Relaxed structures from a DFT study of these cases:
- a Ga vacancy near the interface of amorphous SiO2 on amorphous InGaZnO4
- a Ga vacancy with added H near the interface of amorphous SiO2 on amorphous InGaZnO4

They can include metastable forms and reference structures, such as a clean host or a free molecule. Learned potentials proposed many of the starting structures, and made any amorphous part.

A periodic cell (Ga19HIn20O150Si35Zn20), relaxed in HSE06:
245
Lattice="11 0 0 0 11 0 0 0 26.3236" pbc="T T T"
O 6.861 4.558 0.002
Si 9.307 10.082 0.072
O 4.741 10.321 0.063
O 7.613 9.965 0.154
O 9.732 0.558 0.39
O 6.701 1.903 0.395
O 1.566 7.487 0.537
Zn 8.832 2.161 0.61
O 4.634 3.77 0.572
Zn 0.44 5.808 0.604
Ga 6.28 0.163 0.723
O 2.164 2.492 0.736
O 2.115 10.434 0.831
In 5.404 5.806 0.941
O 9.535 6.055 1.009
O 6.662 7.462 1.125
O 10.004 9.056 1.146
In 8.638 7.62 1.885
Ga 0.967 8.743 1.921
Zn 3.03 3.862 1.99
In 1.938 1.008 2.22
O 9.083 3.209 2.204
O 1.086 4.737 2.2
O 6.09 10.799 2.488
O 4.354 5.404 2.704
Zn 4.647 9.407 2.715
Ga 10.721 3.613 2.876
O 2.736 8.473 2.858
O 0.015 7.499 3.096
O 0.781 10.269 3.148
O 6.041 2.837 3.214
O 0.487 2.019 3.341
O 3.543 10.943 3.353
O 3.186 2.522 3.455
Zn 7.905 2.508 3.534
O 8.213 8.57 3.663
Ga 5.604 4.508 3.818
Zn 3.709 7.004 3.752
O 7.059 5.627 3.925
Zn 0.864 5.918 3.898
Zn 7.452 10.322 3.865
In 5.064 1.215 4.048
O 5.176 8.232 4.225
Ga 2.278 9.859 4.18
O 8.6 0.843 4.284
O 10.375 4.574 4.48
In 10.685 0.615 4.668
Zn 6.881 7.423 4.82
In 10.009 8.157 4.797
O 2.469 6.17 4.976
Ga 2.604 2.199 5.191
O 6.195 10.899 5.276
O 1.794 0.553 5.441
In 8.438 4.978 5.402
O 4.834 4.575 5.481
O 7.368 3.181 5.613
O 2.735 9.039 5.731
O 10.604 9.835 5.722
O 8.641 6.983 5.844
Zn 5.089 9.35 5.947
O 4.276 1.83 5.978
O 1.862 3.601 6.131
O 0.287 7.041 6.156
O 10.174 1.89 6.297
Zn 10.915 3.688 6.257
Ga 3.191 4.941 6.29
In 7.989 1.269 6.402
Ga 2.017 7.53 6.52
Ga 5.676 3.524 6.817
O 6.25 7.943 6.855
O 9.515 4.799 7.294
In 2.149 10.502 7.292
O 3.257 6.446 7.426
O 8.212 10.47 7.431
Ga 10.145 6.612 7.566
Zn 10.094 9.857 7.596
O 4.333 10.136 7.624
O 6.225 1.883 7.671
O 6.624 4.912 7.733
Ga 4.656 0.949 7.763
O 3.961 3.926 7.813
Ga 7.591 8.758 7.816
Zn 5.382 6.536 8.003
O 1.746 8.588 8.219
Zn 10.523 1.697 8.276
O 9.31 8.119 8.265
O 2.91 1.252 8.425
O 0.435 10.987 8.387
O 8.609 2.2 8.458
Ga 2.563 3.059 8.608
Ga 8.075 4.066 8.612
O 0.731 3.227 8.823
O 0.484 6.084 8.807
In 2.39 6.934 9.433
Ga 7.069 1.403 9.521
O 6.953 9.028 9.531
O 4.63 7.466 9.582
O 5.295 0.617 9.732
Ga 10.838 4.607 9.738
In 4.902 9.512 9.755
Zn 1.026 9.594 9.945
O 6.853 3.21 9.993
O 9.028 4.814 10.01
O 3.302 3.043 10.398
Zn 5.122 3.742 10.655
O 3.419 5.644 10.712
O 2.983 10.041 10.703
O 10.394 10.278 10.716
In 8.508 9.464 10.784
O 8.026 0.658 10.927
In 3.121 1.049 10.871
H 8.822 6.649 10.941
O 1.471 8.008 11.125
O 0.631 5.021 11.349
O 6.203 5.476 11.264
O 10 2.69 11.402
Ga 4.75 6.674 11.487
O 9.165 7.386 11.474
Ga 10.463 0.912 11.6
Zn 2.452 4.296 11.632
In 8.105 3.393 11.674
O 1.251 1.385 11.855
O 4.753 8.445 12.095
O 5.649 2.684 12.313
In 0.18 6.901 12.336
O 7.026 5.126 12.406
O 7.519 9.398 12.63
In 2.696 8.937 12.735
Zn 0.043 3.838 12.798
Zn 7.824 0.453 12.941
O 3.595 1.11 12.951
O 9.837 0.093 13.217
O 4.361 5.731 13.246
Si 5.083 1.582 13.425
Zn 8.429 7.85 13.42
O 5.951 0.201 13.454
O 2.177 4.306 13.533
Ga 5.791 9.254 13.489
O 8.216 2.362 13.648
O 10.162 5.495 13.6
O 2.055 7.005 13.552
O 10.315 8.424 13.559
O 1.256 10.214 13.768
In 1.71 1.398 13.936
In 5.716 4.25 14.011
Si 2.901 5.691 14.019
Si 10.662 9.923 14.02
O 10.867 2.538 14.175
O 6.664 7.848 14.458
O 4.06 9.323 14.459
O 5.091 2.462 14.753
Si 9.37 2.552 14.806
Si 9.735 5.447 15.163
O 9.062 4.015 15.446
O 8.66 6.657 15.402
O 6.376 5.346 15.514
O 3.264 5.695 15.592
Si 7.019 6.775 15.638
O 10.173 10.053 15.561
O 2.161 1.868 15.812
O 9.363 1.508 16.025
O 0.014 5.624 16.121
Si 4.03 9.695 16.056
O 5.294 10.666 16.255
O 2.693 10.434 16.564
O 7.768 10.633 16.641
Si 9.333 10.992 16.569
O 4.348 3.771 17.044
O 4.261 8.418 16.995
Si 2.453 0.972 17.088
Si 3.507 5.132 17.084
O 6.665 7.355 17.1
Si 6.401 0.204 17.283
O 6.266 1.815 17.392
Si 0.507 5.467 17.642
O 2.026 4.915 17.721
Si 4.91 2.548 17.919
Si 5.245 7.489 17.871
O 3.744 1.433 17.962
O 4.397 6.126 18.008
O 9.947 10.791 18.038
O 1.231 1.034 18.137
O 0.465 6.957 18.278
O 10.512 4.506 18.484
O 6.243 10.617 18.782
Si 10.903 0.709 18.957
O 10.031 2.033 19.275
O 5.658 8.113 19.314
O 5.268 3.103 19.402
O 2.489 8.066 19.61
Si 1.04 7.347 19.722
Si 10.291 3.538 19.759
Si 5.728 9.625 19.926
O 0.293 10.976 20.332
O 4.2 9.93 20.372
O 3.073 4.038 20.48
O 0.042 8.365 20.479
O 1.226 6.006 20.59
O 0.61 3.49 20.682
Si 4.655 3.85 20.675
O 9.064 4.06 20.696
O 5.247 5.347 20.869
Si 3.216 8.767 20.883
Si 1.704 4.568 21.116
Si 0.513 9.701 21.278
O 6.599 9.787 21.268
O 3.971 7.609 21.738
O 2.054 9.491 21.737
O 4.936 2.995 22.013
Si 4.965 6.383 22.075
Si 8.779 3.94 22.281
O 6.413 6.957 22.453
O 7.508 2.994 22.551
O 10.691 9.889 22.629
O 1.85 4.718 22.713
O 8.839 8.036 22.828
Si 6.646 10.354 22.799
O 5.985 0.825 22.915
Si 6.063 2.422 23.007
O 10.118 3.423 23.022
O 8.487 5.399 22.974
O 8.222 10.588 23.119
Si 7.812 6.863 23.209
O 4.32 5.529 23.317
Si 9.353 9.481 23.385
Si 2.875 5.047 23.902
O 5.991 9.349 23.855
O 5.742 2.909 24.521
Si 10.537 3.456 24.59
O 2.354 6.34 24.743
O 2.932 3.685 24.791
O 7.57 6.904 24.821
O 0.7 2.367 24.851
O 9.675 9.425 24.958
O 2.947 0.912 25.124
O 2.829 9.08 25.092
O 10.87 4.947 25.18
O 9.109 3.2 25.348
Si 2.215 2.36 25.442
In 6.181 8.442 25.637
In 8.688 5.283 25.666
Si 2.754 7.571 25.72
Si 3.145 10.475 25.903
Si 5.931 3.223 26.093
O 4.307 7.272 26.194

A periodic cell (Ga19HIn20O150Si35Zn20), relaxed in HSE06:
245
Lattice="11 0 0 0 11 0 0 0 26.3236" pbc="T T T"
O 6.868 4.568 0
Si 9.314 10.093 0.071
O 4.748 10.331 0.06
O 7.621 9.975 0.152
O 9.739 0.568 0.389
O 6.708 1.913 0.392
O 1.573 7.497 0.534
Zn 8.838 2.171 0.608
O 4.641 3.78 0.57
Zn 0.448 5.817 0.602
Ga 6.287 0.173 0.721
O 2.171 2.502 0.734
O 2.122 10.445 0.828
In 5.411 5.817 0.939
O 9.543 6.064 1.007
O 6.67 7.471 1.122
O 10.011 9.066 1.144
In 8.646 7.629 1.883
Ga 0.972 8.752 1.919
Zn 3.037 3.873 1.988
In 1.944 1.018 2.217
O 9.089 3.219 2.202
O 1.092 4.746 2.198
O 6.096 10.809 2.485
O 4.36 5.414 2.701
Zn 4.652 9.417 2.712
Ga 10.727 3.623 2.874
O 2.741 8.483 2.856
O 0.02 7.509 3.094
O 0.787 10.279 3.144
O 6.047 2.847 3.211
O 0.494 2.029 3.339
O 3.548 10.953 3.351
O 3.192 2.531 3.452
Zn 7.911 2.517 3.531
Zn 3.714 7.014 3.749
O 8.219 8.58 3.661
Ga 5.61 4.518 3.815
O 7.065 5.636 3.922
Zn 0.869 5.928 3.896
Zn 7.458 10.331 3.862
In 5.07 1.224 4.045
O 5.182 8.242 4.222
Ga 2.284 9.869 4.177
O 8.606 0.852 4.28
O 10.38 4.583 4.477
In 10.691 0.624 4.665
Zn 6.886 7.433 4.816
In 10.014 8.166 4.794
O 2.475 6.18 4.972
Ga 2.609 2.209 5.187
O 6.2 10.909 5.273
O 1.799 0.563 5.437
In 8.443 4.987 5.399
O 4.84 4.584 5.477
O 7.373 3.19 5.609
O 2.741 9.048 5.727
O 10.612 9.844 5.719
O 8.647 6.993 5.842
Zn 5.095 9.359 5.943
O 4.281 1.84 5.974
O 1.867 3.611 6.127
O 0.292 7.05 6.153
O 10.18 1.899 6.293
Zn 10.92 3.697 6.254
Ga 3.196 4.95 6.287
In 7.994 1.278 6.399
Ga 2.022 7.54 6.516
Ga 5.682 3.533 6.813
O 6.255 7.953 6.852
O 9.521 4.808 7.29
In 2.153 10.511 7.288
O 3.263 6.455 7.422
O 8.218 10.478 7.426
Ga 10.15 6.62 7.563
Zn 10.1 9.866 7.593
O 4.338 10.145 7.62
O 6.229 1.891 7.668
O 6.63 4.921 7.728
Ga 4.659 0.958 7.757
O 3.966 3.935 7.809
Ga 7.596 8.767 7.813
Zn 5.388 6.545 7.999
O 1.752 8.598 8.216
Zn 10.527 1.706 8.273
O 9.315 8.128 8.262
O 2.914 1.262 8.42
O 0.44 10.996 8.384
O 8.614 2.209 8.454
Ga 2.568 3.069 8.604
Ga 8.08 4.075 8.608
O 0.735 3.236 8.819
O 0.489 6.093 8.804
In 2.395 6.944 9.43
Ga 7.071 1.412 9.516
O 6.958 9.04 9.527
O 4.636 7.476 9.579
O 5.296 0.627 9.73
Ga 10.843 4.617 9.734
In 4.907 9.521 9.75
Zn 1.031 9.604 9.942
O 6.856 3.22 9.987
O 9.033 4.821 10.007
O 3.308 3.053 10.394
Zn 5.127 3.754 10.649
O 3.425 5.654 10.709
O 2.988 10.05 10.7
O 10.399 10.29 10.713
In 8.513 9.476 10.78
O 8.027 0.67 10.924
In 3.131 1.058 10.866
H 8.827 6.66 10.94
O 1.477 8.018 11.121
O 0.636 5.03 11.345
O 6.208 5.486 11.26
O 10.005 2.698 11.4
Ga 4.756 6.684 11.482
O 9.171 7.397 11.471
Ga 10.473 0.922 11.598
Zn 2.457 4.305 11.629
In 8.106 3.393 11.671
O 1.26 1.397 11.852
O 4.76 8.455 12.091
O 5.661 2.693 12.307
In 0.187 6.911 12.332
O 7.034 5.134 12.4
O 7.526 9.409 12.627
In 2.703 8.947 12.731
Zn 0.046 3.848 12.793
Zn 7.832 0.461 12.939
O 3.605 1.123 12.947
O 9.844 0.102 13.214
O 4.369 5.742 13.243
Si 5.092 1.594 13.42
Zn 8.437 7.862 13.418
O 5.959 0.211 13.453
O 2.185 4.317 13.53
O 2.062 7.015 13.548
Ga 5.798 9.265 13.486
O 8.223 2.37 13.647
O 10.17 5.505 13.597
O 10.324 8.434 13.557
O 1.264 10.225 13.765
In 1.719 1.41 13.932
In 5.725 4.263 14.006
Si 2.908 5.702 14.015
Si 10.67 9.934 14.018
O 10.875 2.548 14.172
O 6.671 7.86 14.456
O 4.067 9.334 14.455
O 5.098 2.474 14.747
Si 9.378 2.562 14.804
Si 9.742 5.458 15.159
O 9.07 4.026 15.443
O 8.667 6.668 15.396
O 6.383 5.357 15.511
O 3.272 5.706 15.588
Si 7.026 6.787 15.635
O 10.18 10.063 15.559
O 2.167 1.878 15.81
O 9.372 1.519 16.023
O 0.021 5.636 16.119
Si 4.038 9.706 16.052
O 5.302 10.677 16.252
Si 9.341 0.003 16.567
O 2.701 10.445 16.561
O 7.776 10.644 16.64
O 4.355 3.782 17.041
O 4.271 8.428 16.991
Si 2.461 0.982 17.086
Si 3.515 5.143 17.081
O 6.674 7.365 17.098
Si 6.409 0.215 17.281
O 6.274 1.827 17.389
Si 0.514 5.478 17.64
O 2.034 4.927 17.717
Si 4.917 2.559 17.916
Si 5.254 7.5 17.869
O 3.752 1.444 17.959
O 4.406 6.136 18.005
O 9.956 10.802 18.036
O 1.24 1.044 18.137
O 0.472 6.968 18.277
O 10.52 4.516 18.481
O 6.249 10.63 18.78
Si 10.911 0.72 18.956
O 10.04 2.044 19.273
O 5.667 8.124 19.311
O 5.276 3.114 19.399
O 2.496 8.075 19.608
Si 1.047 7.358 19.72
Si 10.3 3.549 19.757
Si 5.735 9.636 19.924
O 0.3 10.987 20.332
O 4.207 9.94 20.37
O 3.081 4.051 20.478
O 0.05 8.376 20.477
O 1.232 6.017 20.589
O 0.619 3.5 20.68
Si 4.663 3.86 20.672
O 9.072 4.071 20.694
O 5.256 5.358 20.868
Si 3.224 8.777 20.881
Si 1.711 4.579 21.114
Si 0.521 9.712 21.276
O 6.607 9.797 21.266
O 3.98 7.619 21.736
O 2.062 9.501 21.735
O 4.943 3.006 22.011
Si 4.973 6.393 22.073
Si 8.787 3.95 22.279
O 7.516 3.005 22.548
O 6.421 6.967 22.452
O 10.7 9.899 22.628
O 1.857 4.728 22.711
O 8.847 8.046 22.826
Si 6.654 10.365 22.797
O 5.993 0.836 22.911
Si 6.071 2.433 23.005
O 10.125 3.433 23.02
O 8.495 5.409 22.972
O 8.23 10.598 23.116
Si 7.82 6.873 23.208
O 4.328 5.539 23.315
Si 9.361 9.491 23.383
Si 2.882 5.057 23.9
O 6 9.36 23.854
O 5.749 2.919 24.519
Si 10.545 3.466 24.588
O 2.361 6.349 24.742
O 0.707 2.377 24.849
O 2.939 3.695 24.789
O 7.578 6.914 24.82
O 9.683 9.436 24.957
O 2.954 0.922 25.121
O 2.836 9.09 25.09
O 10.877 4.957 25.178
O 9.116 3.209 25.346
Si 2.222 2.369 25.439
In 6.189 8.452 25.635
In 8.696 5.293 25.665
Si 2.761 7.581 25.718
Si 3.152 10.485 25.901
Si 5.938 3.233 26.091
O 4.314 7.283 26.192

A periodic cell (Ga19HIn20O150Si35Zn20, charge -1, net moment 1 μB), relaxed in HSE06:
245
Lattice="11 0 0 0 11 0 0 0 26.3236" pbc="T T T"
O 6.914 4.625 0.045
Si 9.349 10.037 0.035
O 9.914 0.498 0.114
O 7.693 10.038 0.245
Zn 9.058 2.101 0.439
O 6.864 2.002 0.509
Zn 0.518 5.922 0.538
O 1.568 7.646 0.548
O 4.7 3.812 0.609
Ga 6.361 0.255 0.7
O 2.103 2.582 0.701
In 5.469 5.895 1.005
O 9.631 6.091 1.04
O 6.85 7.437 1.051
O 10 9.045 1.147
O 3.092 10.638 1.051
Zn 3.043 4.021 1.921
O 9.307 3.172 2.011
In 8.723 7.58 2.082
Ga 0.714 8.776 2.059
In 2.047 1.104 2.187
O 1.166 4.918 2.164
O 5.901 10.977 2.431
Zn 4.191 9.663 2.566
O 4.357 5.533 2.735
Ga 10.826 3.767 2.813
O 0.743 10.58 2.752
O 2.345 8.556 3.022
Zn 7.94 2.621 3.175
O 6.117 3.043 3.248
O 10.673 7.641 3.242
O 3.265 2.616 3.261
O 0.671 2.269 3.489
O 3.375 0.03 3.695
Zn 3.562 7.154 3.714
O 8.09 8.756 3.677
O 7.101 5.794 3.812
Zn 7.324 10.487 3.803
In 5.011 1.39 3.909
Ga 5.628 4.681 3.902
Zn 0.693 6.146 3.947
O 5.01 8.454 3.939
O 8.559 1.03 4.141
O 10.277 4.742 4.33
Ga 1.887 9.99 4.314
In 10.629 0.829 4.622
Zn 6.661 7.581 4.619
Ga 2.448 2.358 4.955
O 2.324 6.356 4.976
In 9.723 8.504 5.123
O 0.156 9.909 5.19
O 6.215 0.213 5.275
In 8.437 5.181 5.423
O 1.667 0.813 5.547
O 4.875 4.944 5.566
O 4.192 2.164 5.695
Zn 4.851 9.524 5.711
O 7.253 3.513 5.783
O 2.724 9.158 5.784
O 1.799 3.8 5.892
O 8.3 7.186 5.907
Zn 10.903 3.871 6.126
In 7.83 1.469 6.247
O 10.015 2.094 6.209
Ga 3.116 5.058 6.243
O 0.072 7.262 6.301
Ga 1.862 7.681 6.502
O 5.942 8.08 6.558
O 8.651 9.815 6.609
Ga 5.748 3.901 6.966
O 9.638 4.913 7.131
Ga 4.536 1.311 7.28
In 2.081 10.635 7.319
O 3.069 6.537 7.41
Ga 7.579 8.475 7.379
O 4.351 10.487 7.389
O 6.124 2.145 7.67
O 3.864 4.037 7.753
Ga 10.136 6.567 7.773
Zn 5.045 6.845 7.763
O 6.352 5.336 8.041
Zn 10.601 1.85 8.079
O 2.931 1.431 8.231
O 1.632 8.67 8.204
Zn 9.591 10.329 8.199
O 8.606 1.18 8.28
O 0.367 0.106 8.381
O 8.819 7.613 8.551
Ga 2.558 3.155 8.656
O 0.715 3.319 8.77
O 0.452 6.132 9.003
O 6.946 9.399 8.985
O 4.477 7.901 9.345
In 2.306 7.06 9.445
In 4.891 9.927 9.373
Ga 7.248 1.427 9.461
Ga 7.266 5.066 9.605
O 5.58 0.808 9.93
Ga 10.856 4.563 9.872
Zn 0.942 9.546 9.87
O 9.057 5.131 10
O 6.894 3.277 10.119
O 9.919 9.821 10.171
O 2.905 10.247 10.199
In 8.19 8.545 10.44
O 3.174 2.929 10.48
O 3.573 5.773 10.478
Zn 5.075 2.606 10.602
O 6.641 6.43 10.789
Ga 4.879 6.958 10.91
In 2.471 1.006 10.993
H 9.18 6.256 10.953
O 8.264 0.982 11.136
O 9.834 3.32 11.171
O 1.472 8.076 11.219
Ga 10.026 0.311 11.298
O 0.507 1.311 11.289
O 0.871 4.978 11.403
Zn 2.812 4.487 11.649
O 9.214 7.033 11.621
In 7.923 2.921 12.056
O 4.452 8.205 12.197
O 7.216 9.137 12.187
O 5.771 2.298 12.395
In 0.214 6.791 12.413
Zn 7.562 6.468 12.674
Zn 0.077 3.808 12.802
O 3.417 1.144 12.911
Zn 7.744 10.935 12.91
O 7.336 4.606 13.02
O 9.771 10.488 12.97
In 2.527 8.555 13.12
O 4.213 4.923 13.179
Ga 5.708 8.939 13.344
Si 4.983 1.291 13.431
O 2.135 6.48 13.523
O 5.785 10.869 13.453
O 2.006 3.825 13.716
O 10.235 5.403 13.682
O 0.388 8.42 13.713
O 1.316 10.706 13.843
O 8.224 1.789 13.887
O 10.798 2.317 13.998
Si 10.899 9.929 14.014
Si 2.885 5.172 14.095
In 5.775 3.949 14.222
O 6.627 7.453 14.187
In 1.832 1.706 14.314
O 3.997 9.075 14.586
O 4.95 2.148 14.785
Si 9.421 2.308 14.86
Si 9.713 5.279 15.203
O 9.079 3.801 15.392
O 8.607 6.411 15.534
O 10.206 9.956 15.485
O 3.314 5.386 15.624
Si 6.983 6.612 15.573
O 6.218 5.232 15.686
Si 4.035 9.618 16.124
O 9.682 1.415 16.175
O 0.004 5.429 16.172
O 2.011 1.977 16.282
O 5.365 10.514 16.258
O 2.739 10.484 16.521
O 7.867 10.636 16.557
Si 9.458 10.872 16.576
O 6.567 7.466 16.886
Si 6.486 0.101 17.241
O 4.388 3.612 17.215
Si 3.571 4.985 17.162
O 4.154 8.424 17.189
Si 2.483 0.883 17.331
O 6.308 1.706 17.417
Si 0.538 5.346 17.678
O 2.08 4.855 17.796
Si 5.26 7.448 17.843
O 4.474 6.048 17.983
O 3.838 1.261 18.143
Si 4.983 2.393 18.063
O 10.031 10.588 18.053
O 0.46 6.847 18.3
O 1.381 0.663 18.483
O 10.572 4.365 18.524
O 6.4 10.483 18.727
Si 10.907 0.49 19.072
O 10.121 1.884 19.271
O 5.793 7.994 19.287
O 5.371 2.931 19.542
O 2.517 8.015 19.549
Si 1.112 7.228 19.715
Si 10.345 3.387 19.78
Si 5.848 9.52 19.877
O 4.308 9.84 20.268
O 1.403 5.869 20.514
O 0.046 10.79 20.51
O 3.106 3.777 20.594
O 0.139 8.182 20.58
O 0.634 3.399 20.747
O 9.065 3.879 20.651
Si 4.698 3.7 20.778
Si 3.279 8.728 20.792
O 5.196 5.237 20.873
Si 1.765 4.451 21.16
O 6.701 9.766 21.211
Si 0.56 9.54 21.368
O 2.154 9.509 21.644
O 3.996 7.564 21.667
Si 4.984 6.342 22.031
O 5.017 2.918 22.146
Si 8.812 3.887 22.246
O 6.446 6.91 22.319
O 7.597 2.904 22.615
O 1.9 4.769 22.742
O 8.876 7.958 22.727
Si 6.833 10.296 22.746
O 8.482 5.365 22.815
O 10.895 9.61 22.818
O 6.13 0.736 22.989
O 10.193 3.483 22.971
O 8.43 10.545 22.978
Si 6.169 2.338 23.108
Si 7.823 6.811 23.117
O 4.367 5.571 23.334
Si 9.425 9.342 23.376
O 6.298 9.186 23.754
Si 2.914 5.151 23.937
Si 10.609 3.569 24.53
O 5.848 2.837 24.618
O 7.595 6.829 24.727
O 0.766 2.466 24.767
O 2.984 3.802 24.841
O 2.447 6.475 24.775
O 9.541 9.215 24.971
O 3.005 1.016 25.103
O 10.935 5.055 25.122
O 2.906 9.233 25.159
O 9.183 3.298 25.288
Si 2.251 2.453 25.421
In 6.362 8.486 25.636
In 8.737 5.354 25.724
Si 2.807 7.714 25.79
Si 3.497 10.619 25.82
O 5.137 10.48 25.877
Si 6.025 3.271 26.17
O 4.347 7.417 26.314

A periodic cell (Ga19HIn20O150Si35Zn20, charge -2), relaxed in HSE06:
245
Lattice="11 0 0 0 11 0 0 0 26.3236" pbc="T T T"
O 6.882 4.621 0
Si 9.33 10.059 0.066
O 9.856 0.53 0.212
O 7.669 10.03 0.241
O 6.82 1.996 0.476
Zn 8.996 2.136 0.583
O 4.669 3.819 0.584
Zn 0.506 5.893 0.551
O 1.55 7.632 0.553
Ga 6.334 0.254 0.685
O 2.107 2.521 0.682
In 5.443 5.886 0.981
O 9.614 6.085 1.036
O 3.05 10.606 1.035
O 6.827 7.423 1.051
O 9.979 9.036 1.153
Zn 3.004 4.004 1.903
O 1.163 4.848 2.087
In 8.7 7.562 2.088
Ga 0.688 8.761 2.088
In 2.02 1.085 2.194
O 9.25 3.192 2.151
O 5.87 10.967 2.407
Zn 4.171 9.652 2.561
O 4.343 5.535 2.712
Ga 10.83 3.792 2.844
O 0.713 10.57 2.781
O 2.313 8.553 3.042
O 3.245 2.609 3.25
O 6.091 3.049 3.204
O 10.634 7.636 3.265
Zn 7.94 2.7 3.449
O 0.665 2.269 3.514
O 3.356 0.026 3.674
Zn 3.531 7.138 3.69
O 8.06 8.753 3.665
O 7.091 5.809 3.83
Zn 7.301 10.491 3.768
In 4.992 1.399 3.888
Ga 5.613 4.684 3.862
O 4.984 8.438 3.921
O 8.557 0.986 4.182
Zn 0.579 6.231 4.241
Ga 1.88 9.997 4.343
O 10.276 4.75 4.366
Zn 6.631 7.594 4.624
In 10.629 0.827 4.651
Ga 2.424 2.354 4.95
O 2.355 6.339 4.989
In 9.686 8.546 5.117
O 6.162 0.177 5.229
O 0.149 9.899 5.23
In 8.42 5.206 5.441
O 4.879 4.909 5.537
O 1.681 0.788 5.553
O 4.175 2.158 5.682
O 7.32 3.445 5.667
Zn 4.853 9.549 5.692
O 2.74 9.16 5.8
O 1.783 3.794 5.898
O 8.292 7.233 5.932
O 10.021 2.068 6.248
Zn 10.887 3.84 6.188
O 0.109 7.214 6.223
In 7.85 1.307 6.3
Ga 3.126 5.034 6.255
Ga 1.894 7.675 6.526
O 8.57 9.968 6.54
O 5.946 8.111 6.56
Ga 5.78 3.859 6.881
O 9.629 4.957 7.106
Ga 4.535 1.331 7.283
O 3.089 6.518 7.419
Ga 7.593 8.554 7.355
O 4.379 10.5 7.394
In 2.122 10.615 7.36
O 6.153 2.138 7.597
O 3.869 4.005 7.737
Ga 10.177 6.583 7.791
Zn 5.052 6.848 7.756
O 6.359 5.317 7.945
Zn 10.596 1.798 8.124
O 2.936 1.436 8.245
O 1.612 8.627 8.21
Zn 9.662 10.183 8.197
O 8.639 1.123 8.331
O 0.386 0.062 8.371
O 9.115 7.98 8.421
Ga 2.544 3.166 8.662
O 0.697 3.292 8.79
O 0.473 6.055 8.989
O 6.991 9.342 9.01
O 4.493 7.893 9.336
In 4.951 9.909 9.364
In 2.285 7.021 9.469
Ga 7.338 1.398 9.551
Ga 7.186 5.069 9.56
O 9.005 5.416 9.673
O 5.632 0.815 9.906
Zn 0.975 9.553 9.914
Ga 10.791 4.504 9.953
O 6.954 3.285 10.095
O 2.958 10.235 10.112
O 10 9.903 10.264
H 9.092 6.082 10.443
O 3.232 2.942 10.464
O 3.59 5.763 10.467
In 8.313 8.609 10.487
Zn 5.137 2.628 10.601
O 6.606 6.386 10.766
In 2.604 0.992 10.944
Ga 4.874 6.965 10.918
O 8.326 1.012 11.187
O 9.889 3.382 11.198
O 1.494 8.087 11.23
Ga 10.114 0.392 11.384
O 0.905 5.038 11.388
O 0.691 1.219 11.45
Zn 2.805 4.484 11.64
O 9.215 7.068 11.573
In 8.056 2.999 12.049
O 7.208 9.219 12.148
O 4.454 8.218 12.201
O 5.821 2.297 12.384
In 0.147 6.804 12.375
Zn 7.67 6.477 12.619
Zn 0.067 3.783 12.747
O 3.47 1.122 12.895
Zn 7.764 10.982 12.935
O 7.352 4.639 13.008
O 9.791 10.543 13.042
O 4.215 4.944 13.17
In 2.513 8.53 13.153
Ga 5.736 8.952 13.32
Si 5.026 1.304 13.432
O 2.116 6.477 13.536
O 5.814 10.877 13.502
O 2.019 3.813 13.669
O 10.233 5.391 13.682
O 0.351 8.398 13.722
O 8.232 1.83 13.899
O 1.348 10.644 13.916
O 10.808 2.327 14.034
Si 2.876 5.166 14.078
Si 10.905 9.909 14.056
In 1.825 1.682 14.225
In 5.793 3.97 14.178
O 6.672 7.478 14.153
O 3.995 9.063 14.601
O 4.985 2.175 14.775
Si 9.431 2.318 14.883
Si 9.72 5.279 15.198
O 9.088 3.805 15.431
O 8.615 6.411 15.542
Si 6.994 6.628 15.537
O 10.215 9.93 15.536
O 3.294 5.365 15.616
O 6.205 5.261 15.653
Si 4.024 9.608 16.131
O 9.671 1.406 16.194
O 2.065 1.964 16.198
O 0.013 5.431 16.173
O 5.343 10.519 16.275
O 2.723 10.454 16.558
O 7.857 10.626 16.566
Si 9.449 10.864 16.593
O 6.57 7.479 16.859
Si 3.57 4.982 17.148
Si 6.477 0.095 17.245
O 4.387 3.61 17.214
O 4.154 8.418 17.203
Si 2.476 0.894 17.288
O 6.303 1.699 17.43
Si 0.54 5.347 17.675
O 2.084 4.867 17.808
Si 5.273 7.439 17.823
O 4.486 6.04 17.968
O 3.816 1.264 18.136
Si 4.969 2.386 18.055
O 10.002 10.597 18.087
O 0.448 6.85 18.299
O 1.339 0.741 18.422
O 10.58 4.368 18.535
O 6.395 10.477 18.734
Si 10.898 0.52 19.064
O 10.087 1.896 19.301
O 5.809 7.975 19.276
O 5.35 2.923 19.541
O 2.512 7.988 19.56
Si 1.087 7.235 19.714
Si 10.333 3.401 19.794
Si 5.85 9.498 19.87
O 4.309 9.808 20.27
O 1.336 5.883 20.539
O 0.108 10.828 20.501
O 3.09 3.829 20.566
O 0.122 8.218 20.557
O 9.059 3.91 20.666
O 0.62 3.399 20.768
Si 4.676 3.697 20.769
Si 3.28 8.698 20.798
O 5.222 5.216 20.896
Si 1.743 4.467 21.16
O 6.701 9.744 21.208
Si 0.57 9.559 21.358
O 3.999 7.536 21.673
O 2.16 9.482 21.654
O 4.95 2.888 22.134
Si 4.992 6.321 22.051
Si 8.785 3.895 22.258
O 6.449 6.9 22.346
O 7.532 2.947 22.591
O 1.893 4.768 22.74
Si 6.83 10.294 22.736
O 8.498 5.378 22.843
O 8.883 7.976 22.753
O 10.892 9.638 22.801
O 6.12 0.734 22.962
O 10.132 3.429 23.004
O 8.425 10.562 22.96
Si 6.122 2.336 23.09
Si 7.83 6.825 23.14
O 4.362 5.551 23.349
Si 9.429 9.374 23.381
O 6.309 9.191 23.756
Si 2.904 5.126 23.944
O 5.797 2.828 24.597
Si 10.571 3.524 24.56
O 7.604 6.846 24.747
O 0.742 2.429 24.762
O 2.96 3.763 24.825
O 2.432 6.443 24.787
O 9.565 9.292 24.975
O 2.983 0.977 25.068
O 10.905 5.024 25.115
O 2.88 9.206 25.14
Si 2.232 2.411 25.406
O 9.169 3.259 25.358
In 6.345 8.486 25.643
In 8.726 5.336 25.727
Si 2.781 7.696 25.792
Si 3.468 10.59 25.808
O 5.109 10.457 25.869
Si 5.99 3.266 26.148
O 4.329 7.412 26.302
